Relaxed structures: amorphous As31Sb15Se54

A learned potential made each cell by melting and quenching, and DFT then relaxed it at 0 K.

A cell of the glass, with its volume free (As31Sb15Se54), relaxed in r2SCAN+rVV10:
100
Lattice="14.424 0 0 0 14.424 0 0 0 14.424" pbc="T T T"
Sb 7.694 1.917 0
Se 4.039 6.901 -0.001
Se 5.676 0.045 0.147
Se 8.485 6.293 0.248
Se 12.73 6.409 0.209
Se 2.015 12.557 0.173
Se 9.461 14.215 0.305
Sb 6.974 11.804 0.969
As 11.832 0.845 1.388
Se 3.044 2.46 1.545
Se 8.256 9.474 1.626
Se 13.049 3.049 1.722
As 11.222 11.265 1.668
Se 13.053 12.916 1.825
As 11.423 7.509 1.895
Sb 5.477 6.933 2.173
Sb 4.158 0.051 2.264
Se 6.159 4.367 2.254
Se 12.728 9.526 2.402
Se 8.958 2.428 2.816
Se 0.849 0.387 3.244
Se 3.1 6.657 3.177
As 4.225 3.461 3.417
Se 5.925 12.235 3.427
As 11.869 4.045 3.514
As 8.969 13.546 3.492
As 10.642 0.943 3.635
As 12.712 6.412 3.725
Se 10.332 11.589 3.902
Se 8.948 5.991 4.018
Sb 3.724 10.96 4.019
Se 5.324 1.404 4.129
As 0.886 2.587 4.227
Sb 13.41 13.544 4.571
Se 5.253 9.046 4.946
Sb 7.972 3.752 4.957
Se 0.198 11.285 5.018
Se 13.165 2.927 5.281
As 10.877 6.383 5.439
As 3.611 7.313 5.476
Se 8.149 13.956 5.7
Se 10.627 8.716 5.777
Se 5.175 5.541 5.869
Se 3.724 12.63 6.027
As 2.033 1.616 6.201
Se 9.812 3.403 6.798
As 10.204 0.047 6.896
Se 0.237 0.162 7.027
Se 14.245 6.675 6.982
Se 11.042 12.174 7.038
Sb 1.423 12.181 7.146
As 7.787 7.31 7.378
Se 1.749 3.529 7.594
Se 6.062 2.1 7.713
Sb 13.657 4.34 8.035
As 9.801 8.645 8.076
As 6.288 9.194 8.128
Se 12.992 10.017 8.402
Sb 4.899 5.355 8.53
Se 4.315 7.965 8.663
Sb 8.408 2.771 8.923
Se 9.225 0.241 9.053
Se 2.931 0.286 9.188
Se 11.02 6.902 9.164
As 0.479 7.422 9.178
Se 7.386 5.853 9.256
As 11.418 11.583 9.334
Se 5.487 12.47 9.77
Se 12.917 13.385 9.824
Sb 5.413 0.69 9.91
As 12.765 8.37 10.092
As 7.754 11.679 10.055
As 2.359 2.376 10.298
Se 0.155 5.327 10.315
Se 7.12 9.398 10.411
Se 11.048 3.748 10.463
As 14.383 1.728 10.627
Se 3.415 5.758 11.282
Se 2.637 10.638 11.608
Se 7.938 1.149 11.891
As 11.438 2.3 12.242
As 12.893 13.256 12.23
As 0.73 14.286 12.155
Se 3.395 1.48 12.362
Sb 5.621 6.529 12.396
Se 8.325 11.853 12.432
As 9.664 13.925 12.351
As 9.43 5.348 12.567
As 11.511 6.798 12.597
As 13.84 3.046 12.665
Se 6.099 3.908 12.707
Se 13.215 10.925 12.827
Se 10.444 8.893 12.931
As 3.907 12.159 13.014
Sb 3.559 3.883 13.383
Sb 1.134 10.271 13.692
As 8.194 8.525 13.848
Se 10.253 3.603 14
Se 0.211 1.232 14.09
Se 5.068 10.44 14.287

A cell of the glass, with its volume free (As31Sb15Se54), relaxed in r2SCAN+rVV10:
100
Lattice="14.2107 0 0 0 14.2107 0 0 0 14.2107" pbc="T T T"
Se 3.851 5.741 0.008
Se 10.723 7.643 0.027
As 3.247 12.154 0.213
Se 14.154 12.278 0.418
Sb 12.835 10.017 0.487
Se 9.589 1.755 0.613
Se 5.564 11.545 0.729
As 10.93 5.335 0.895
Se 2.542 10.121 1.299
Se 7.435 6.975 1.362
As 7.805 0.3 1.483
As 8.504 4.827 1.587
Se 13.011 1.519 1.74
Se 2.17 3.233 2.142
Se 2.947 13.652 2.157
Se 6.211 1.92 2.265
Sb 10.221 12.095 2.265
As 13.996 3.64 2.451
Se 0.589 7.273 2.523
As 4.599 10.317 2.559
Se 8.43 10.265 2.771
Sb 0.102 12.186 3.008
As 2.933 7.174 3.109
Se 11.544 6.159 3.178
Se 12.079 10.741 3.487
Sb 6.136 7.12 3.572
As 12.873 0.172 3.7
As 9.589 4.99 3.911
As 3.816 12.281 3.93
Se 5.262 4.713 4.085
As 6.237 12.763 4.145
As 0.268 8.684 4.553
As 0.687 1.147 4.807
Sb 6.209 1.102 4.815
Se 8.81 1.675 4.841
Se 13.899 3.322 4.835
As 3.012 5.291 4.77
Se 2.666 8.979 4.772
Se 3.662 1.778 4.886
Se 8.267 6.675 5.041
Sb 8.83 9.685 5.285
As 0.166 6.561 5.876
Se 6.325 9.459 5.903
Se 8.668 12.275 6.585
As 13.288 12.59 6.628
As 3.72 6.755 6.701
Sb 6.058 11.997 6.737
Se 0.887 10.986 6.776
As 12.068 6.89 6.866
As 0.39 0.479 7.201
As 9.05 2.015 7.207
As 3.633 1.6 7.331
Se 10.189 4.122 7.272
Se 11.838 9.152 7.391
Se 2.531 13.642 7.487
Se 5.93 0.925 7.613
As 6.783 4.774 7.696
Se 1.55 6.991 7.775
Se 10.89 0.605 7.904
Se 4.367 4.756 8.047
Sb 12.627 3.543 8.497
Se 7.337 6.992 8.469
Se 12.387 12.194 8.828
Sb 14.037 10.084 9.013
Sb 9.218 11.099 9.02
Se 12.536 6.093 9.108
Se 3.238 9.908 9.235
Se 6.777 10.191 9.413
Se 7.344 3.645 9.816
As 10.982 2.002 9.996
Sb 9.206 5.957 10.016
As 4.202 7.864 10.207
Se 8.414 13.113 10.488
Sb 0.675 1.034 10.728
Se 0.202 3.716 10.747
Se 10.122 8.556 10.675
Se 0.906 12.133 10.686
Se 4.641 13.009 10.742
Se 3.8 2.537 10.846
Se 2.204 6.692 10.988
Sb 5.309 4.639 11.267
As 3.037 11.223 11.274
As 6.631 11.69 11.329
Se 12.348 0.662 11.419
Se 10.884 4.272 12.262
Se 7.826 6.351 12.252
As 12.303 7.21 12.305
Se 13.526 9.319 12.26
Se 4.732 8.615 12.443
Sb 8.253 1.954 12.615
As 8.806 8.464 12.633
As 13.12 3.694 12.827
Se 1.283 0.863 13.21
As 2.615 7.593 13.187
Sb 3.821 1.77 13.338
Se 6.329 3.574 13.467
Se 6.895 14.086 13.497
Se 13.926 5.946 13.577
As 2.276 3.887 14.041
Se 10.634 11.296 14.03

A cell of the glass, with its volume free (As31Sb15Se54), relaxed in r2SCAN+rVV10:
100
Lattice="14.3245 0 0 0 14.3245 0 0 0 14.3245" pbc="T T T"
As 11.545 9.747 0.117
Se 2.887 6.524 0.154
Se 7.001 2.852 0.318
As 10.774 2.611 0.476
As 10.256 0.161 0.649
As 5.141 5.812 0.572
Se 5.793 10.391 0.8
Sb 0.126 11.792 0.886
Se 2.234 10.083 0.98
As 3.855 11.837 0.951
Se 11.276 6.496 1.061
As 3.944 0.984 1.194
As 13.08 2.224 1.368
Se 10.015 11.09 1.413
Se 7.957 7.908 1.798
As 12.447 14.164 1.806
As 0.391 7.828 1.934
As 5.771 2.38 2.309
As 13.199 5.851 2.446
Se 4.5 4.506 2.538
Se 13.242 9.644 2.516
Se 1.965 1.18 2.578
Se 9.161 0.085 2.798
As 6.201 9.188 2.856
As 9.64 9.274 2.968
Se 4.185 12.455 3.316
As 11.267 0.059 4.007
Se 1.657 7.363 3.995
Se 7.839 10.502 4.046
Se 0.253 12.731 4.144
Se 11.32 2.466 4.243
As 2.708 9.591 4.195
Se 10.453 5.826 4.278
As 2.407 13.825 4.314
Sb 5.994 6.045 4.372
As 12.642 6.744 4.693
Se 7.648 4.043 4.793
Se 4.644 1.42 5.131
Sb 0.36 10.372 5.331
As 6.739 0.232 5.501
Se 13.925 4.906 5.658
Se 11.177 10.83 5.986
As 5.976 12.115 5.962
Se 4.178 5.447 6.059
Se 4.051 9.026 6.125
Sb 9.449 12.751 6.23
As 12.355 3.215 6.354
Se 7.834 7.63 6.357
Sb 9.172 5.389 6.475
Se 14.055 1.614 6.815
Sb 5.385 3.219 6.921
Se 4.119 12.799 7.282
Se 7.614 11.632 7.733
Sb 9.267 1.926 7.755
Se 6.917 0.733 7.866
Se 0.945 10.731 7.878
As 10.383 9.663 7.978
Se 10.733 14.129 8.042
Se 12.087 7.92 8.13
Sb 3.452 10.45 8.22
Se 1.937 6.559 8.299
Se 3.26 2.793 8.408
Sb 6.189 7.345 8.454
Se 6.911 4.923 9.039
As 3.466 4.995 9.34
Sb 0.239 1.996 9.432
Se 12.776 3.97 9.542
Se 11.405 10.935 9.784
Se 8.008 8.41 10.064
Se 2.672 13.937 10.068
Sb 9.274 5.268 10.228
As 12.781 9 10.224
Se 9.227 2.58 10.275
Sb 0.608 6.59 10.522
Se 13.275 14.298 10.462
Se 5.906 1.246 11.044
As 0.819 12.762 11.076
Se 8.874 13.25 11.14
Se 2.037 4.574 11.277
Se 5.259 11.48 11.338
Se 4.912 6.977 11.423
As 11.815 4.144 11.723
As 11.274 7.541 11.699
Se 1.603 8.687 11.833
As 7.087 7.729 12.205
Sb 4.3 13.784 12.178
As 7.864 0.73 12.408
As 11.605 1.81 12.553
Se 8.207 5.563 12.595
Sb 7.538 11.595 12.625
Se 9.886 9.166 12.707
Sb 5.2 3.822 13.002
Se 13.637 4.965 13.094
As 3.615 8.361 13.057
Se 12.811 11.358 13.189
Se 1.496 13.252 13.303
Se 13.792 1.492 13.454
As 12.829 7.195 13.663
Se 3.084 2.562 13.924
Se 6.893 13.621 14.153

A cell of the glass, with its volume free (As31Sb15Se54), relaxed in r2SCAN+rVV10:
100
Lattice="14.2949 0 0 0 14.2949 0 0 0 14.2949" pbc="T T T"
Se 9.849 2.975 0.131
Se 5.047 6.385 0.107
Se 8.77 10.565 0.445
Se 5.987 1.43 0.52
Se 1.585 8.163 0.532
As 11.14 1.01 0.675
As 7.304 8.649 0.723
Se 5.248 9.887 0.931
Se 12.912 11.844 0.861
As 4.539 13.785 0.935
As 4.043 2.781 1.029
Sb 2.033 5.675 1.031
Se 13.734 5.321 1.401
Se 9.168 14.146 1.434
As 14.12 2.931 1.696
Se 2.809 0.876 1.893
Sb 8.15 5.416 2.38
Se 10.764 5.27 2.523
Se 12.028 9.143 2.668
As 12.012 2.093 2.778
Se 7.893 7.984 2.982
As 2.843 9.634 3.138
Se 0.912 11.209 3.324
Se 13.322 0.149 3.404
Sb 10.041 12.64 3.424
Se 4.986 5.792 3.591
As 2.581 5.757 3.762
As 6.398 13.543 3.759
Se 0.643 3.369 3.964
Sb 10.889 7.294 4.135
Se 7.753 11.581 4.098
As 13.692 9.634 4.392
As 4.128 12.653 4.36
Se 2.06 7.906 4.641
Se 9.618 0.596 4.693
Se 4.873 2.04 4.708
Se 8.17 4.472 4.802
Se 4.385 10.361 4.867
As 0.552 1.198 4.986
Se 13.106 6.622 5.434
Sb 5.68 4.391 5.663
Se 12.366 11.228 5.701
As 6.252 0.486 5.957
As 0.061 12.513 6.21
Sb 11.791 3.642 6.262
Se 9.596 8.474 6.443
As 4.253 13.476 6.744
As 10.535 0.195 6.872
Se 1.407 10.611 6.91
Se 13.627 1.883 6.965
Se 2.557 4.661 7.601
Se 9.987 2.381 7.689
Se 6.372 7.064 7.744
Sb 12.306 7.524 7.76
As 2.893 2.255 7.87
Se 5.619 11.875 7.906
Sb 8.749 5.971 8.035
Se 8.641 13.462 7.95
Se 5.262 2.229 8.528
Se 11.875 5.024 8.499
As 8.947 9.586 8.467
Se 13.983 13.143 8.535
Sb 3.963 10.002 8.627
Se 0.715 7.483 8.684
Se 11.01 10.791 8.829
As 0.354 10.868 9.111
Sb 0.935 4.653 9.617
Se 9.65 7.707 9.826
As 10.074 12.772 9.756
As 5.265 6.875 9.872
Se 1.875 2.141 10.04
Se 8.074 4.427 10.128
Se 2.39 11.142 10.381
Se 5.621 9.178 10.55
As 5.004 1.53 10.815
As 12.984 0.895 10.983
Se 8.278 11.72 10.983
Se 7.368 1.321 11.116
As 0.589 7.854 11.081
Se 10.602 1.098 11.351
As 7.173 6.208 11.417
Se 2.175 6.096 11.538
Se 12.804 6.662 11.509
As 4.272 3.795 11.609
Se 5.098 12.409 11.915
As 13.554 12.907 11.966
Sb 11.015 3.537 12.163
Se 11.659 9.918 12.202
Sb 9.058 9.149 12.516
Se 13.495 2.668 12.582
Sb 7.318 13.541 12.702
As 6.091 4.666 13.048
As 3.377 13.655 13.045
Se 2.827 2.746 13.24
As 11.516 12.182 13.215
Sb 3.848 8.548 13.414
Se 9.929 6.91 13.711
Sb 12.364 7.773 13.821
Se 2.149 11.901 14.245
As 0.221 13.397 14.227

A cell of the glass, with its volume free (As31Sb15Se54), relaxed in r2SCAN+rVV10:
100
Lattice="14.2991 0 0 0 14.2991 0 0 0 14.2991" pbc="T T T"
Se 13.132 5.184 0.002
Sb 0.835 6.83 0.004
Se 3.084 14.165 0.217
Se 6.15 1.826 0.582
Sb 8.339 7.062 0.586
As 9.582 1.575 1.583
Se 10.803 7.352 1.578
Se 4.432 8.943 1.618
As 7.751 3.249 1.71
As 6.572 13.771 1.918
As 4.942 6.625 1.989
Sb 13.419 2.601 2.134
Se 11.113 11.704 2.156
Se 14.065 9.482 2.425
Se 7.29 10.933 2.629
As 3.861 11.996 2.832
Se 7.178 6.689 2.908
Se 10.937 2.876 3.072
Se 8.379 0.278 3.273
Se 13.999 0.315 3.315
As 10.494 8.493 3.648
As 5.296 10.032 3.612
Sb 3.498 3.715 3.718
As 12.231 10.301 3.736
Se 13.078 5.849 3.788
Se 5.092 13.811 3.829
Se 3.802 6.276 4.102
As 1.564 9.575 4.098
Se 2.05 11.934 4.439
As 12.032 0.209 4.697
Sb 8.941 10.935 4.729
Se 1.15 3.41 4.825
Se 9.727 5.367 5.171
As 11.569 6.935 5.259
Sb 6.904 3.72 5.385
As 0.603 5.672 5.42
Se 4.548 2.812 5.901
Se 0.047 9.282 5.928
Se 13.123 12.821 6.028
Se 12.183 2.167 6.255
Se 7.152 9.812 6.253
Se 9.399 13.209 6.322
Se 8.284 2.015 6.694
As 8.781 6.525 7.092
Se 3.63 10.004 7.119
Se 6.591 5.618 7.155
As 13.275 4.985 7.268
Se 10.782 9.971 7.328
Se 3.072 6.355 7.581
As 11.268 12.394 7.558
Se 5.934 13.315 7.666
As 13.858 1.324 7.753
As 1.432 9.42 7.946
Sb 3.355 13.566 8.173
As 4.577 8.103 8.344
Sb 8.385 10.703 8.368
Se 0.418 3.506 8.479
Sb 6.679 1.279 8.633
Se 10.083 5.091 8.596
Se 13.609 6.974 8.703
Se 0.554 11.555 8.71
Se 3.352 1.657 9.121
As 10.543 1.944 9.303
Se 12.533 0.631 9.699
Sb 10.673 8.006 9.84
Se 8.825 0.274 9.921
Se 8.104 8.632 9.909
As 2.677 5.757 9.963
As 3.021 8.151 10.301
As 0.229 5.904 10.648
Sb 8.918 4.952 10.928
As 1.239 11.211 11.036
As 3.583 12.118 10.977
Se 5.256 10.388 11.064
As 10.978 12.087 11.111
Se 11.969 9.902 11.207
Se 5.292 3.505 11.404
As 3.926 1.523 11.539
Se 10.633 3.025 11.47
Se 5.744 14.164 11.523
Se 0.82 13.534 11.576
Se 0.265 7.927 12.018
As 8.601 11.772 12.039
Se 10.468 6.662 12.102
As 4.214 8.501 12.41
Sb 7.664 1.335 12.491
Se 5.925 6.769 12.525
Sb 13.838 3.27 12.645
As 2.53 5.217 12.864
Se 11.957 12.573 13.23
As 4.905 4.784 13.492
As 3.948 12.104 13.543
Se 8.976 10.071 13.619
Se 1.927 3.067 13.745
Se 8.721 13.567 13.665
Se 1.946 10.792 14.108
Se 12.831 1.412 14.176
Se 8.74 4.528 14.217
Sb 0.695 13.107 14.211
Sb 11.523 10.217 14.264

A cell of the glass, with its volume free (As31Sb15Se54), relaxed in r2SCAN+rVV10:
100
Lattice="14.3054 0 0 0 14.3054 0 0 0 14.3054" pbc="T T T"
Se 2.939 3.797 0.428
As 2.41 10.863 0.545
As 8.309 1.473 0.608
As 5.908 2.05 0.87
Se 11.891 0.336 0.952
Se 12.104 10.365 0.988
Se 5.652 7.493 1.169
Se 12.039 4.729 1.293
As 10.408 8.654 1.287
Se 0.003 7.688 1.473
Sb 10.105 12.787 1.534
As 2.201 14.276 1.512
Se 0.817 12.298 1.695
Se 8.388 9.907 1.753
Se 6.145 4.287 1.875
Sb 9.549 4.377 1.927
Sb 5.359 12.383 1.907
As 2.237 6.978 1.983
As 1.563 4.564 2.287
Se 3.971 10.212 2.331
Se 8.224 0.144 2.606
Se 0.683 1.491 2.577
As 13.009 6.249 2.917
Se 3.795 13.947 3.316
As 11.176 7.869 3.535
Se 9.34 6.296 3.719
Se 10.799 2.047 4.004
Se 10.953 12.222 3.954
Se 2.698 3.767 4.217
Se 2.379 7.618 4.328
As 13.847 0.415 4.419
Sb 8.352 10.08 4.373
Se 6.411 8.275 4.63
Se 6.529 12.015 4.633
Sb 4.247 5.823 4.696
As 12.952 2.685 4.868
As 13.881 9.509 5.209
Se 1.067 11.425 5.192
Se 6.899 3.658 5.267
Sb 9.973 14.241 5.377
Sb 5.012 10.123 5.761
As 1.449 0.485 6.02
Se 12.131 6.039 6.159
As 6.473 1.602 6.509
Sb 9.222 4.028 6.507
As 0.158 5.873 6.742
Se 10.348 9.166 6.783
As 0.85 8.296 7.03
As 12.376 10.464 6.951
Se 11.962 14.031 7.035
Se 3.685 6.097 7.222
As 0.772 12.715 7.239
Sb 12.475 2.262 7.455
Se 0.764 2.099 7.663
Se 6.653 9.867 7.786
As 3.161 12.468 7.835
Se 4.585 2.198 7.883
Se 8.337 2.014 8.026
Se 8.709 6.005 8.115
Sb 5.548 4.613 8.284
Sb 11.169 7.177 8.343
As 9.047 12.225 8.293
Se 13.537 9.144 8.645
As 6.574 12.103 8.655
Se 13.687 5.234 8.935
Se 2.868 10.366 8.992
Se 9.624 10.319 9.651
Se 3.212 13.696 9.935
Se 1.793 7.496 9.968
Se 9.553 13.618 10.218
As 1.501 5.163 10.261
Sb 4.578 7.687 10.362
Se 4.658 5.025 10.68
As 0.305 0.751 10.856
Se 6.52 11.751 11.031
As 3.007 11.541 11.127
Se 11.232 5.295 11.272
Sb 7.042 1.086 11.44
Sb 8.688 4.892 11.502
As 8.919 11.691 11.53
Se 2.169 2.133 11.655
Se 9.297 2.414 11.703
Se 0.578 11.49 11.751
Se 12.695 1.794 11.951
Se 6.855 7.812 11.983
Se 13.429 8.244 12.107
Se 9.934 8.759 12.43
Se 0.518 5.327 12.472
Se 3.507 8.585 12.56
Sb 11.999 10.337 12.583
Se 5.56 2.725 12.896
As 0.394 13.632 12.875
As 11.555 6.992 12.981
As 12.192 13.953 12.964
As 0.968 3.146 13.465
Se 7.563 13.918 13.52
As 5.67 9.093 13.61
Se 3.871 12.525 13.902
Se 8.735 5.858 14.118
As 6.222 5.632 14.15
